Relaxed surfaces of Ti2AlC (P63/mmc)

Miller indices refer to the conventional cell with roughly a = 3.1 Å, c = 13.7 Å. A slab's termination, or an adsorbate's site, needn't be the most stable one. Unless it was free, the lattice is the bulk crystal's, which may come from another functional.

A (10-12) slab (10 Al, 10 C and 20 Ti atoms), relaxed in r2SCAN:
40
Lattice="3.0552 0 0 0 14.7025 0 0 0 27.0437" pbc="T T F"
Ti 0 4.375 7.526
Ti 1.528 14.116 8.285
Al 0 1.726 8.425
C 1.528 5.318 8.423
C 0 12.744 8.497
Ti 1.528 11.399 9.017
Al 0 8.943 9.185
Ti 0 6.115 9.699
Ti 1.528 3.646 9.835
Ti 0 13.229 10.637
Al 1.528 0.923 10.737
C 0 4.478 11.043
C 1.528 11.846 11.064
Al 1.528 7.984 11.401
Ti 0 10.475 11.484
Ti 1.528 5.243 12.238
Ti 0 2.777 12.3
Al 0 0.026 13.123
Ti 1.528 12.287 13.115
C 1.528 3.542 13.522
C 0 10.893 13.522
Al 0 7.058 13.921
Ti 1.528 9.5 13.928
Ti 0 4.307 14.743
Ti 1.528 1.841 14.806
Ti 0 11.312 15.56
Al 1.528 13.803 15.643
C 0 2.606 16.001
C 1.528 9.941 15.98
Al 1.528 6.161 16.307
Ti 0 8.557 16.407
Ti 1.528 3.438 17.209
Ti 0 0.97 17.345
Al 0 12.844 17.858
Ti 1.528 10.387 18.027
C 0 9.043 18.547
C 1.528 1.766 18.621
Al 0 5.358 18.619
Ti 1.528 7.671 18.759
Ti 0 2.709 19.518

A (10-13) slab (20 Al, 20 C and 40 Ti atoms), relaxed in r2SCAN:
80
Lattice="6.1103 0 0 1.5276 15.8482 0 0 0 26.1504" pbc="T T F"
C 6.111 5.688 7.459
Ti 3.055 4.015 8.356
Ti 6.11 3.962 8.355
C 1.528 13.192 8.406
C 4.583 13.19 8.409
Ti 3.057 14.579 8.41
Ti 6.109 14.578 8.411
Al 1.529 9.288 8.473
Al 4.581 9.289 8.473
Ti 1.47 6.42 8.558
Ti 4.641 6.42 8.558
Ti 3.054 11.774 8.708
Ti 6.111 11.771 8.705
Al 6.109 1.028 8.905
Al 3.057 1.066 8.853
C 1.532 4.587 9.591
C 4.578 4.588 9.59
Al 3.056 8.003 10.526
Al 6.11 7.998 10.535
Ti 1.534 2.712 10.597
Ti 4.577 2.712 10.597
Ti 1.527 13.321 10.595
Ti 4.584 13.317 10.596
C 3.055 11.883 10.796
C 6.111 11.878 10.795
Ti 3.056 5.164 10.935
Ti 6.11 5.141 10.959
Ti 1.53 10.457 10.992
Ti 4.581 10.457 10.992
Al 3.067 15.693 11.039
Al 6.098 15.692 11.04
C 3.055 3.294 11.928
C 6.11 3.282 11.931
Ti 3.053 1.406 12.9
Ti 6.112 1.402 12.897
Al 1.528 6.689 12.865
Al 4.583 6.689 12.864
Ti 3.055 11.988 12.893
Ti 6.11 11.988 12.891
C 1.528 10.548 13.075
C 4.583 10.548 13.075
Ti 1.526 3.845 13.254
Ti 4.585 3.841 13.25
Ti 3.055 9.108 13.26
Ti 6.11 9.107 13.258
Al 1.527 14.406 13.286
Al 4.583 14.406 13.286
C 1.527 1.965 14.219
C 4.583 1.953 14.222
Al 3.067 5.403 15.11
Al 6.098 5.402 15.111
Ti 1.528 0.106 15.192
Ti 4.582 0.083 15.216
Ti 1.526 10.638 15.159
Ti 4.585 10.638 15.159
C 3.054 9.217 15.356
C 6.111 9.212 15.355
Ti 3.061 2.535 15.554
Ti 6.104 2.535 15.553
Ti 1.528 7.774 15.555
Ti 4.582 7.778 15.555
Al 3.055 13.097 15.615
Al 6.11 13.092 15.624
C 3.06 0.659 16.56
C 6.106 0.659 16.56
Al 1.528 4.219 17.245
Al 4.581 4.181 17.298
Ti 3.054 9.324 17.446
Ti 6.111 9.321 17.442
Ti 1.585 14.675 17.592
Ti 4.525 14.675 17.592
Ti 3.057 6.517 17.74
Ti 6.108 6.516 17.74
C 1.527 7.903 17.744
C 4.583 7.905 17.741
Al 1.526 11.807 17.677
Al 4.585 11.806 17.678
Ti 4.583 1.232 17.795
Ti 1.528 1.285 17.796
C 3.055 15.407 18.692

A (30-32) slab (24 Al, 24 C and 48 Ti atoms), relaxed in r2SCAN with the first 40 atoms held:
96
Lattice="3.0552 0 0 0 41.4904 0 0 0 27.5298" pbc="T T F"
Ti 1.528 18.71 11.724
Ti 0 25.625 11.724
C 0 12.93 11.87
C 1.528 33.675 11.87
Ti 0 0.235 12.016
Ti 1.528 7.15 12.016
Al 1.528 23.247 12.307
Al 0 30.162 12.307
Ti 0 4.768 12.598
Ti 1.528 11.683 12.598
C 0 19.733 12.744
C 1.528 40.478 12.744
Ti 1.528 27.783 12.89
Ti 0 34.698 12.89
Al 0 9.304 13.182
Al 1.528 16.219 13.182
Ti 1.528 32.315 13.473
Ti 0 39.23 13.473
C 1.528 5.79 13.619
C 0 26.535 13.619
Ti 0 13.84 13.765
Ti 1.528 20.756 13.765
Al 0 2.276 14.057
Al 1.528 36.852 14.057
Ti 0 18.373 14.348
Ti 1.528 25.288 14.348
C 1.528 12.593 14.494
C 0 33.338 14.494
Ti 0 6.813 14.64
Ti 1.528 41.388 14.64
Al 0 22.909 14.931
Al 1.528 29.824 14.931
Ti 1.528 4.43 15.223
Ti 0 11.345 15.223
C 1.528 19.395 15.369
C 0 40.141 15.369
Ti 0 27.446 15.515
Ti 1.528 34.361 15.515
Al 1.528 8.967 15.806
Al 0 15.882 15.806
Ti 0 5.377 7.62
C 1.528 6.524 8.278
Al 1.528 16.837 8.318
Ti 1.528 32.932 8.481
Ti 0 14.495 8.648
Al 0 2.876 9.025
C 0 34.074 9.146
C 1.528 13.206 9.168
Ti 0 19.021 9.229
Ti 0 7.475 9.403
Ti 1.528 0.568 9.514
Al 1.528 30.422 9.866
Ti 1.528 5.087 9.977
Ti 0 12.017 9.992
C 0 40.771 10.039
C 1.528 20.134 10.057
Ti 1.528 35.021 10.273
Ti 0 28.113 10.379
Al 1.528 9.619 10.655
Al 0 16.545 10.675
Ti 0 32.632 10.841
C 1.528 26.829 10.909
Ti 1.528 39.576 10.863
C 0 6.142 11.009
Ti 1.528 14.19 11.129
Ti 0 21.086 11.149
Al 1.528 2.608 11.474
Al 0 37.169 11.522
Ti 1.528 38.892 16.117
C 1.528 26.2 16.245
Ti 0 32.005 16.151
C 0 5.467 16.295
Ti 1.528 13.501 16.378
Ti 0 20.432 16.403
Al 1.528 1.901 16.484
Al 0 36.538 16.577
Ti 1.528 18.048 16.966
Ti 0 24.944 16.986
Ti 1.528 6.509 17.173
C 0 12.306 17.199
C 1.528 33.043 17.193
Ti 0 41.066 17.249
Al 1.528 22.59 17.444
Al 0 29.445 17.362
Ti 1.528 11.03 17.739
Ti 0 34.108 18.047
C 0 18.996 18.06
Ti 1.528 27.11 18.131
C 1.528 39.883 18.073
Al 0 8.687 18.153
Ti 0 38.6 18.603
Ti 1.528 20.107 18.89
C 0 25.918 18.948
Al 1.528 36.281 18.954
Ti 1.528 24.631 19.473
Al 0 22.292 19.798

A (10-13) slab (10 Al, 10 C and 20 Ti atoms), relaxed in r2SCAN with the first 16 atoms held:
40
Lattice="3.0552 0 0 1.5276 15.8482 0 0 0 25.1969" pbc="T T F"
Ti 1.528 2.737 10.594
Al 3.055 8.021 10.594
Ti 1.528 13.305 10.595
C 3.055 11.873 10.785
Ti 3.055 5.16 10.977
Ti 1.528 10.44 10.975
Al 3.055 15.724 10.976
C 3.055 3.286 11.93
Ti 3.055 1.412 12.884
Al 1.528 6.696 12.884
Ti 3.055 11.98 12.885
C 1.528 10.548 13.075
Ti 1.528 3.835 13.267
Ti 3.055 9.115 13.265
Al 1.528 14.399 13.266
C 1.528 1.961 14.22
C 3.055 5.715 7.5
Ti 3.055 4.005 8.337
C 1.528 13.189 8.404
Ti 3.055 14.57 8.388
Ti 1.528 6.435 8.48
Al 1.528 9.308 8.48
Ti 3.055 11.766 8.701
Al 3.055 1.053 8.858
C 1.528 4.601 9.61
Al 3.055 5.394 15.129
Ti 1.528 0.086 15.209
Ti 1.528 10.645 15.165
C 3.055 9.219 15.365
Ti 3.055 2.516 15.558
Ti 1.528 7.779 15.562
Al 3.055 13.102 15.584
C 3.055 0.659 16.54
Al 1.528 4.164 17.311
Ti 3.055 9.322 17.452
Ti 1.528 14.679 17.478
Ti 3.055 6.511 17.747
C 1.528 7.902 17.749
Al 1.528 11.843 17.685
Ti 1.528 1.233 17.803

A (10-19) slab (16 Al, 16 C and 32 Ti atoms), relaxed in r2SCAN with the first 33 atoms held:
64
Lattice="3.0552 0 0 1.5276 27.4809 0 0 0 29.0086" pbc="T T F"
C 3.055 27.45 11.864
Ti 3.055 1.305 12.415
Ti 1.528 10.463 12.413
Al 3.055 19.624 12.414
C 1.528 12.563 12.524
Al 3.055 5.502 12.634
Ti 1.528 14.663 12.635
Ti 3.055 23.822 12.633
C 1.528 25.157 13.184
Ti 3.055 8.171 13.733
Al 1.528 17.332 13.735
Ti 3.055 26.493 13.736
C 3.055 10.27 13.845
Al 1.528 3.209 13.955
Ti 3.055 12.37 13.956
Ti 1.528 21.529 13.953
C 3.055 22.865 14.505
Ti 1.528 5.878 15.054
Al 3.055 15.039 15.055
Ti 1.528 24.2 15.056
C 1.528 7.978 15.165
Al 3.055 0.917 15.275
Ti 1.528 10.078 15.277
Ti 3.055 19.236 15.274
C 1.528 20.572 15.826
Ti 3.055 3.585 16.375
Al 1.528 12.746 16.376
Ti 3.055 21.907 16.377
C 3.055 5.685 16.486
Ti 3.055 7.785 16.597
Ti 1.528 16.944 16.595
Al 3.055 26.105 16.596
C 3.055 18.279 17.146
Ti 1.528 5.57 7.404
C 3.055 6.923 7.842
Ti 1.528 8.132 8.544
Ti 3.055 3.28 8.676
Al 1.528 11.715 9.091
C 1.528 4.579 9.218
Ti 3.055 5.93 9.809
Ti 1.528 14.982 9.831
Ti 1.528 0.935 9.999
Al 3.055 9.746 10.185
C 3.055 2.26 10.511
Ti 1.528 3.615 11.1
Ti 3.055 12.763 11.106
C 3.055 14.859 11.196
Ti 3.055 16.913 11.316
Ti 1.528 26.123 11.323
Al 1.528 7.682 11.403
Al 3.055 10.505 17.606
Ti 1.528 19.612 17.625
Ti 1.528 1.31 17.705
C 1.528 3.4 17.785
Al 1.528 23.924 17.815
Ti 1.528 5.516 17.929
Al 1.528 8.268 18.918
C 3.055 1.142 19.167
Ti 3.055 3.271 19.217
Ti 1.528 26.455 19.273
Al 3.055 6.177 20.196
C 3.055 26.632 20.484
Ti 1.528 1.045 20.555
Al 1.528 4.168 21.308

A (20-23) slab (16 Al, 16 C and 32 Ti atoms), relaxed in r2SCAN with the first 31 atoms held:
64
Lattice="3.0552 0 0 1.5276 28.5596 0 0 0 26.1376" pbc="T T F"
Al 1.528 1.578 10.951
Ti 3.055 11.097 10.951
Ti 1.528 20.619 10.951
C 3.055 5.118 11.057
Al 1.528 8.657 11.163
Ti 3.055 18.175 11.162
Ti 1.528 27.698 11.163
C 3.055 26.354 11.692
Ti 1.528 5.972 12.222
Al 3.055 15.49 12.222
Ti 1.528 25.009 12.221
C 1.528 19.03 12.328
Ti 3.055 3.528 12.433
Ti 1.528 13.051 12.434
Al 3.055 22.569 12.434
C 3.055 11.706 12.963
Al 3.055 0.843 13.493
Ti 1.528 10.361 13.492
Ti 3.055 19.884 13.493
C 1.528 4.382 13.599
Al 3.055 7.922 13.704
Ti 1.528 17.44 13.704
Ti 3.055 26.963 13.705
C 1.528 25.618 14.234
Ti 3.055 5.237 14.764
Al 1.528 14.755 14.763
Ti 3.055 24.274 14.763
C 3.055 18.294 14.869
Ti 1.528 2.793 14.975
Ti 3.055 12.315 14.976
Al 1.528 21.834 14.975
Ti 3.055 4.89 7.588
C 1.528 5.916 8.418
Al 3.055 2.209 8.579
Ti 3.055 28.412 8.73
Ti 1.528 18.785 8.848
C 1.528 27.063 9.061
Ti 3.055 6.685 9.674
C 3.055 19.77 9.689
Ti 3.055 25.756 9.69
Ti 1.528 4.241 9.881
Al 1.528 16.125 9.858
Ti 3.055 13.762 10
Al 1.528 23.321 10.078
C 1.528 12.413 10.33
C 1.528 10.975 15.506
Al 1.528 0.092 15.839
Ti 1.528 19.209 16.022
Al 1.528 7.221 16.141
Ti 3.055 9.621 16.05
C 3.055 3.653 16.191
Ti 1.528 26.224 16.234
Ti 3.055 16.761 16.32
C 3.055 24.919 16.861
Al 3.055 14.026 17.109
Ti 1.528 4.566 17.202
Ti 1.528 23.574 17.202
Al 3.055 21.235 17.328
Ti 1.528 11.592 17.505
C 1.528 17.637 17.541
C 3.055 10.295 18.138
Al 3.055 6.588 18.437
Ti 3.055 18.635 18.372
Ti 1.528 8.943 18.459

A (10-15) slab (24 Al, 24 C and 48 Ti atoms), relaxed in r2SCAN:
96
Lattice="6.1103 0 0 1.5276 19.0571 0 0 0 26.1268" pbc="T T F"
C 6.11 4.603 7.388
Ti 6.11 2.733 7.885
Ti 3.055 2.798 7.912
Al 4.583 18.496 8.141
Ti 1.526 12.141 8.178
Ti 4.584 12.138 8.178
C 3.054 13.551 8.209
C 6.111 13.553 8.206
Al 1.528 18.45 8.168
Ti 4.583 14.917 8.545
Ti 1.472 5.096 8.624
Ti 4.639 5.096 8.624
Ti 1.528 14.924 8.551
C 1.53 3.083 9.225
C 4.58 3.083 9.224
Al 1.55 7.92 9.217
Al 4.56 7.92 9.216
Al 3.066 16.89 9.733
Al 6.099 16.89 9.733
Ti 1.534 1.035 9.77
Ti 4.576 1.035 9.77
Ti 6.111 10.256 10.044
Ti 3.055 10.259 10.05
C 1.527 11.696 10.181
C 4.584 11.695 10.179
Ti 3.055 13.153 10.381
Ti 6.11 13.152 10.381
Ti 3.055 3.331 10.67
Ti 6.11 3.303 10.686
Al 3.055 6.17 10.937
Al 6.11 6.173 10.928
C 3.055 1.281 11.189
C 6.11 1.268 11.19
Al 1.528 15.264 11.449
Al 4.583 15.26 11.454
Ti 1.528 18.262 11.627
Ti 4.583 18.267 11.632
Ti 1.529 8.428 11.968
Ti 4.581 8.429 11.967
C 3.055 9.879 12.1
C 6.11 9.875 12.097
Ti 1.527 11.323 12.257
Ti 4.583 11.323 12.254
Ti 1.527 1.487 12.603
Ti 4.584 1.487 12.603
Al 1.525 4.374 12.873
Al 4.585 4.374 12.873
C 3.055 18.484 13.063
C 6.11 18.484 13.063
Al 3.053 13.536 13.254
Al 6.113 13.537 13.254
Ti 3.054 16.423 13.524
Ti 6.111 16.423 13.524
Ti 3.054 6.587 13.873
Ti 6.111 6.587 13.869
C 1.527 8.035 14.03
C 4.583 8.031 14.026
Ti 3.057 9.481 14.16
Ti 6.109 9.482 14.158
Ti 1.528 18.705 14.5
Ti 4.583 18.701 14.495
Al 6.11 2.646 14.678
Al 3.055 2.651 14.673
C 1.528 16.642 14.937
C 4.583 16.629 14.938
Al 1.528 11.737 15.199
Al 4.582 11.74 15.19
Ti 1.528 14.607 15.441
Ti 4.583 14.579 15.457
Ti 1.528 4.758 15.745
Ti 4.583 4.758 15.746
C 3.054 6.215 15.948
C 6.111 6.214 15.946
Ti 1.527 7.654 16.083
Ti 4.583 7.651 16.077
Al 1.539 1.02 16.394
Al 4.572 1.02 16.394
Ti 3.062 16.876 16.357
Ti 6.103 16.876 16.357
Al 3.078 9.99 16.911
Al 6.088 9.991 16.909
C 3.058 14.828 16.902
C 6.108 14.828 16.902
Ti 2.999 12.814 17.503
Ti 6.166 12.814 17.503
Ti 3.055 2.994 17.581
Ti 6.11 2.987 17.575
C 1.527 4.357 17.921
C 4.583 4.359 17.918
Ti 3.053 5.773 17.949
Ti 6.112 5.769 17.949
Al 1.527 18.518 17.959
Al 4.583 18.471 17.986
Ti 4.583 15.113 18.215
Ti 1.528 15.178 18.241
C 1.527 13.307 18.739

A (10-14) slab (10 Al, 10 C and 20 Ti atoms), relaxed in r2SCAN:
40
Lattice="3.0552 0 0 0 17.3254 0 0 0 24.4758" pbc="T T F"
Ti 1.528 5.663 7.493
Al 1.528 8.487 7.505
C 1.528 12.455 7.927
Ti 0 11.008 8.041
C 1.528 3.836 8.148
Ti 0 13.838 8.114
Ti 1.528 1.897 8.794
Al 1.528 16.113 8.86
Ti 0 4.216 9.46
Al 0 7.037 9.475
C 0 2.207 10.128
C 0 10.848 10.122
Ti 1.528 12.303 10.109
Ti 1.528 9.407 10.151
Ti 0 0.211 10.825
Al 0 14.625 10.851
Ti 1.528 2.564 11.564
Al 1.528 5.449 11.583
C 1.528 0.581 12.238
C 1.528 9.244 12.238
Ti 0 10.692 12.217
Ti 0 7.796 12.259
Al 1.528 13.039 12.893
Ti 1.528 15.925 12.912
Al 0 3.863 13.625
Ti 0 0.952 13.65
Ti 1.528 9.082 14.325
C 0 16.281 14.348
Ti 1.528 6.185 14.367
C 0 7.641 14.354
Al 0 11.451 15.001
Ti 0 14.273 15.016
Al 1.528 2.375 15.616
Ti 1.528 16.592 15.682
C 1.528 14.653 16.328
Ti 0 4.651 16.362
Ti 0 7.48 16.435
C 1.528 6.034 16.549
Al 1.528 10.001 16.97
Ti 1.528 12.826 16.983
